Relaxed structures: Fm-3m Al(100) on P-3m1 BaMg2P2(10-11)

18 cells of Al(100) on 4 of BaMg2P2(10-11), with [011] along [1-210]; the film is strained by +3.1% and +0.3% in the plane and −1.7% along its normal. The learned potential PET-MAD placed the film on the substrate, for up to three pairs of terminations. DFT then relaxed up to 6 Å on each side of the interface, with the rest of the substrate held and the rest of the film rigid, and the same atoms of each slab alone.

The interface (Al108Ba28Mg56P56), relaxed in r2SCAN+rVV10:
248
Lattice="-8.7 0 0 0 -16.9263 0 0 0 48" pbc="T T F"
Mg -4.349 -13.741 6.936
Mg 0 -13.741 6.936
Mg -6.524 -5.278 6.936
Mg -2.175 -5.278 6.936
P -6.523 -12.518 7.329
P -2.173 -12.518 7.329
P -8.698 -4.054 7.329
P -4.348 -4.054 7.329
Ba -8.697 -10.03 7.438
Ba -4.348 -10.03 7.438
Ba -6.522 -1.567 7.438
Ba -2.172 -1.567 7.438
P -4.35 -16.107 7.779
P 0 -16.107 7.779
P -6.525 -7.644 7.779
P -2.175 -7.644 7.779
Mg -6.524 -14.935 8.603
Mg -2.174 -14.935 8.603
Mg -8.699 -6.472 8.603
Mg -4.349 -6.472 8.603
Mg -6.525 -12.075 9.916
Mg -2.175 -12.075 9.916
Mg -4.35 -3.612 9.916
Mg 0 -3.612 9.916
P -4.351 -10.827 10.671
P 0 -10.827 10.671
P -6.526 -2.363 10.671
P -2.175 -2.363 10.671
Ba -4.35 -16.855 10.922
Ba 0 -16.855 10.922
Ba -6.525 -8.392 10.922
Ba -2.175 -8.392 10.922
P -6.526 -14.4 11.136
P -2.176 -14.4 11.136
P -4.351 -5.937 11.136
P -0.001 -5.937 11.136
Mg -4.35 -13.168 11.88
Mg 0 -13.168 11.88
Mg -6.525 -4.705 11.88
Mg -2.175 -4.705 11.88
Mg -4.35 -10.387 13.302
Mg 0 -10.387 13.302
Mg -6.525 -1.924 13.302
Mg -2.175 -1.924 13.302
P -6.525 -9.149 14.089
P -2.175 -9.149 14.089
P -4.35 -0.685 14.089
P 0 -0.685 14.089
Ba -6.525 -15.171 14.278
Ba -2.175 -15.171 14.278
Ba -4.35 -6.708 14.278
Ba 0 -6.708 14.278
P -4.35 -12.73 14.467
P 0 -12.73 14.467
P -6.525 -4.267 14.467
P -2.175 -4.267 14.467
Mg -6.525 -11.491 15.254
Mg -2.175 -11.491 15.254
Mg -4.35 -3.028 15.254
Mg 0 -3.028 15.254
Mg -6.525 -8.71 16.676
Mg -2.175 -8.71 16.676
Mg -4.35 -0.247 16.676
Mg 0 -0.247 16.676
P -6.525 -15.935 17.462
P -2.175 -15.935 17.462
P -4.35 -7.472 17.462
P 0 -7.472 17.462
Ba -4.35 -13.494 17.651
Ba 0 -13.494 17.651
Ba -6.525 -5.031 17.651
Ba -2.175 -5.031 17.651
P -6.525 -11.053 17.84
P -2.175 -11.053 17.84
P -4.35 -2.59 17.84
P 0 -2.59 17.84
Mg -4.35 -9.814 18.627
Mg 0 -9.814 18.627
Mg -6.525 -1.351 18.627
Mg -2.175 -1.351 18.627
Mg -6.525 -15.496 20.049
Mg -2.175 -15.496 20.049
Mg -4.35 -7.033 20.049
Mg 0 -7.033 20.049
P -4.35 -14.258 20.836
P 0 -14.258 20.836
P -6.525 -5.795 20.836
P -2.175 -5.795 20.836
Ba -6.525 -11.817 21.025
Ba -2.175 -11.817 21.025
Ba -4.35 -3.354 21.025
Ba 0 -3.354 21.025
P -4.35 -9.376 21.214
P 0 -9.376 21.214
P -6.525 -0.913 21.214
P -2.175 -0.913 21.214
Mg -4.35 -16.601 22
Mg 0 -16.601 22
Mg -6.525 -8.138 22
Mg -2.175 -8.138 22
Mg -4.35 -13.819 23.422
Mg 0 -13.819 23.422
Mg -6.525 -5.356 23.422
Mg -2.175 -5.356 23.422
P -4.35 -4.099 24.141
P -6.527 -12.594 24.18
P -2.172 -12.594 24.18
P 0 -4.119 24.211
Ba -4.349 -10.105 24.399
Ba 0 -10.113 24.384
Ba -6.527 -1.658 24.397
Ba -2.172 -1.658 24.395
P -4.349 -16.176 24.611
P 0 -16.18 24.625
P -6.537 -7.713 24.591
P -2.162 -7.713 24.591
Mg -6.531 -14.954 25.303
Mg -2.167 -14.953 25.303
Mg -4.35 -6.505 25.294
Mg 0 -6.5 25.332
Mg -6.421 -12.07 26.707
Mg -2.274 -12.07 26.708
Mg -4.351 -3.721 26.674
Mg -8.699 -3.665 26.759
P -8.697 -10.916 27.492
P -4.348 -10.857 27.533
P -6.504 -2.465 27.529
P -2.194 -2.464 27.526
P -4.35 -6.056 27.77
Ba -4.348 -16.857 27.923
P -6.475 -14.398 27.853
P -2.22 -14.397 27.855
P 0 -5.976 27.934
Ba -6.503 -8.5 27.995
Ba -2.194 -8.501 27.999
Ba 0.001 -0.029 28.076
Mg -8.696 -13.291 28.449
Mg -6.439 -4.921 28.547
Mg -2.263 -4.919 28.542
Mg -4.347 -12.977 28.946
Al -8.689 -10.784 29.906
Al -6.395 -2.376 29.933
Al -2.304 -2.373 29.929
Al -6.571 -14.598 30.244
Al -2.111 -14.59 30.247
Al -0.017 -5.836 30.49
Al -8.678 -8.41 31.119
Al -5.82 -0.075 31.102
Al -2.847 -0.07 31.101
Al -6.185 -10.241 31.186
Al -2.485 -10.241 31.193
Al -8.687 -13.098 31.338
Al -5.862 -7.457 31.29
Al -2.787 -7.452 31.294
Al -5.958 -4.626 31.323
Al -2.702 -4.622 31.324
Al -8.698 -1.813 31.288
Al -8.69 -15.958 31.404
Al -4.341 -14.361 31.815
Al -4.332 -11.757 32.924
Al -7.034 -14.511 33.113
Al -1.637 -14.509 33.114
Al -4.331 -8.932 33.12
Al -4.334 -3.189 33.131
Al -7.236 -11.687 33.225
Al -1.429 -11.686 33.228
Al -4.33 -6.061 33.158
Al -7.305 -6.046 33.192
Al -1.367 -6.044 33.205
Al -7.257 -3.211 33.21
Al -1.412 -3.21 33.218
Al -7.243 -8.876 33.328
Al -1.418 -8.876 33.329
Al -7.226 -0.424 33.329
Al -4.334 -0.36 33.324
Al -1.445 -0.423 33.331
Al -8.683 -15.888 35.115
Al -8.683 -13.153 35.117
Al -5.736 -13.095 35.078
Al -2.931 -13.094 35.078
Al -5.739 -10.302 35.123
Al -2.925 -10.302 35.124
Al -5.758 -7.462 35.117
Al -2.908 -7.465 35.119
Al -5.775 -4.652 35.119
Al -2.894 -4.651 35.123
Al -8.681 -4.615 35.138
Al -5.761 -15.89 35.165
Al -2.907 -15.889 35.165
Al -8.682 -10.337 35.175
Al -8.682 -7.45 35.174
Al -5.779 -1.861 35.157
Al -2.889 -1.86 35.158
Al -8.683 -1.811 35.218
Al -7.233 -14.517 37.148
Al -4.333 -14.517 37.148
Al -1.433 -14.517 37.148
Al -7.233 -11.696 37.148
Al -4.333 -11.696 37.148
Al -1.433 -11.696 37.148
Al -7.233 -8.875 37.148
Al -4.333 -8.875 37.148
Al -1.433 -8.875 37.148
Al -7.233 -6.054 37.148
Al -4.333 -6.054 37.148
Al -1.433 -6.054 37.148
Al -7.233 -3.233 37.148
Al -4.333 -3.233 37.148
Al -1.433 -3.233 37.148
Al -7.233 -0.412 37.148
Al -4.333 -0.412 37.148
Al -1.433 -0.412 37.148
Al -8.683 -15.93 39.133
Al -5.783 -15.93 39.133
Al -2.883 -15.93 39.133
Al -8.683 -13.109 39.133
Al -5.783 -13.109 39.133
Al -2.883 -13.109 39.133
Al -8.683 -10.288 39.133
Al -5.783 -10.288 39.133
Al -2.883 -10.288 39.133
Al -8.683 -7.467 39.133
Al -5.783 -7.467 39.133
Al -2.883 -7.467 39.133
Al -8.683 -4.646 39.133
Al -5.783 -4.646 39.133
Al -2.883 -4.646 39.133
Al -8.683 -1.825 39.133
Al -5.783 -1.825 39.133
Al -2.883 -1.825 39.133
Al -7.234 -14.521 41.136
Al -4.334 -14.521 41.136
Al -1.434 -14.521 41.136
Al -7.234 -11.7 41.136
Al -4.334 -11.7 41.136
Al -1.434 -11.7 41.136
Al -7.234 -8.879 41.136
Al -4.334 -8.879 41.136
Al -1.434 -8.879 41.136
Al -7.234 -6.058 41.136
Al -4.334 -6.058 41.136
Al -1.434 -6.058 41.136
Al -7.234 -3.237 41.136
Al -4.334 -3.237 41.136
Al -1.434 -3.237 41.136
Al -7.234 -0.416 41.136
Al -4.334 -0.416 41.136
Al -1.434 -0.416 41.136

The strained slab of Fm-3m Al(100) alone (Al108), relaxed in r2SCAN+rVV10:
108
Lattice="-8.7 0 0 0 -16.9263 0 0 0 23.04" pbc="T T F"
Al -8.68 -15.946 6.533
Al -5.78 -15.946 6.533
Al -2.88 -15.946 6.533
Al -8.68 -13.125 6.533
Al -5.78 -13.125 6.533
Al -2.88 -13.125 6.533
Al -8.68 -10.304 6.533
Al -5.78 -10.304 6.533
Al -2.88 -10.304 6.533
Al -8.68 -7.483 6.533
Al -5.78 -7.483 6.533
Al -2.88 -7.483 6.533
Al -8.68 -4.662 6.533
Al -5.78 -4.662 6.533
Al -2.88 -4.662 6.533
Al -8.68 -1.841 6.533
Al -5.78 -1.841 6.533
Al -2.88 -1.841 6.533
Al -7.229 -14.535 8.526
Al -4.329 -14.535 8.526
Al -1.429 -14.535 8.526
Al -7.229 -11.714 8.526
Al -4.329 -11.714 8.526
Al -1.429 -11.714 8.526
Al -7.229 -8.892 8.526
Al -4.329 -8.892 8.526
Al -1.429 -8.892 8.526
Al -7.229 -6.072 8.526
Al -4.329 -6.072 8.526
Al -1.429 -6.072 8.526
Al -7.229 -3.25 8.526
Al -4.329 -3.25 8.526
Al -1.429 -3.25 8.526
Al -7.229 -0.429 8.526
Al -4.329 -0.429 8.526
Al -1.429 -0.429 8.526
Al -8.679 -15.945 10.485
Al -5.779 -15.945 10.485
Al -2.879 -15.945 10.485
Al -8.679 -13.124 10.485
Al -5.779 -13.124 10.485
Al -2.879 -13.124 10.485
Al -8.679 -10.303 10.485
Al -5.779 -10.303 10.485
Al -2.879 -10.303 10.485
Al -8.679 -7.482 10.485
Al -5.779 -7.482 10.485
Al -2.879 -7.482 10.485
Al -8.679 -4.66 10.485
Al -5.779 -4.66 10.485
Al -2.879 -4.66 10.485
Al -8.679 -1.839 10.485
Al -5.779 -1.839 10.485
Al -2.879 -1.839 10.485
Al -7.229 -14.533 12.517
Al -4.329 -14.533 12.517
Al -1.429 -14.533 12.517
Al -7.229 -11.712 12.517
Al -4.329 -11.712 12.517
Al -1.429 -11.712 12.517
Al -7.229 -8.891 12.517
Al -4.329 -8.891 12.517
Al -1.429 -8.891 12.517
Al -7.229 -6.07 12.517
Al -4.329 -6.07 12.517
Al -1.429 -6.07 12.517
Al -7.229 -3.249 12.517
Al -4.329 -3.249 12.517
Al -1.429 -3.249 12.517
Al -7.229 -0.428 12.517
Al -4.329 -0.428 12.517
Al -1.429 -0.428 12.517
Al -8.679 -15.946 14.502
Al -5.779 -15.946 14.502
Al -2.879 -15.946 14.502
Al -8.679 -13.125 14.502
Al -5.779 -13.125 14.502
Al -2.879 -13.125 14.502
Al -8.679 -10.304 14.502
Al -5.779 -10.304 14.502
Al -2.879 -10.304 14.502
Al -8.679 -7.483 14.502
Al -5.779 -7.483 14.502
Al -2.879 -7.483 14.502
Al -8.679 -4.662 14.502
Al -5.779 -4.662 14.502
Al -2.879 -4.662 14.502
Al -8.679 -1.841 14.502
Al -5.779 -1.841 14.502
Al -2.879 -1.841 14.502
Al -7.23 -14.537 16.505
Al -4.33 -14.537 16.505
Al -1.43 -14.537 16.505
Al -7.23 -11.716 16.505
Al -4.33 -11.716 16.505
Al -1.43 -11.716 16.505
Al -7.23 -8.895 16.505
Al -4.33 -8.895 16.505
Al -1.43 -8.895 16.505
Al -7.23 -6.074 16.505
Al -4.33 -6.074 16.505
Al -1.43 -6.074 16.505
Al -7.23 -3.253 16.505
Al -4.33 -3.253 16.505
Al -1.43 -3.253 16.505
Al -7.23 -0.432 16.505
Al -4.33 -0.432 16.505
Al -1.43 -0.432 16.505
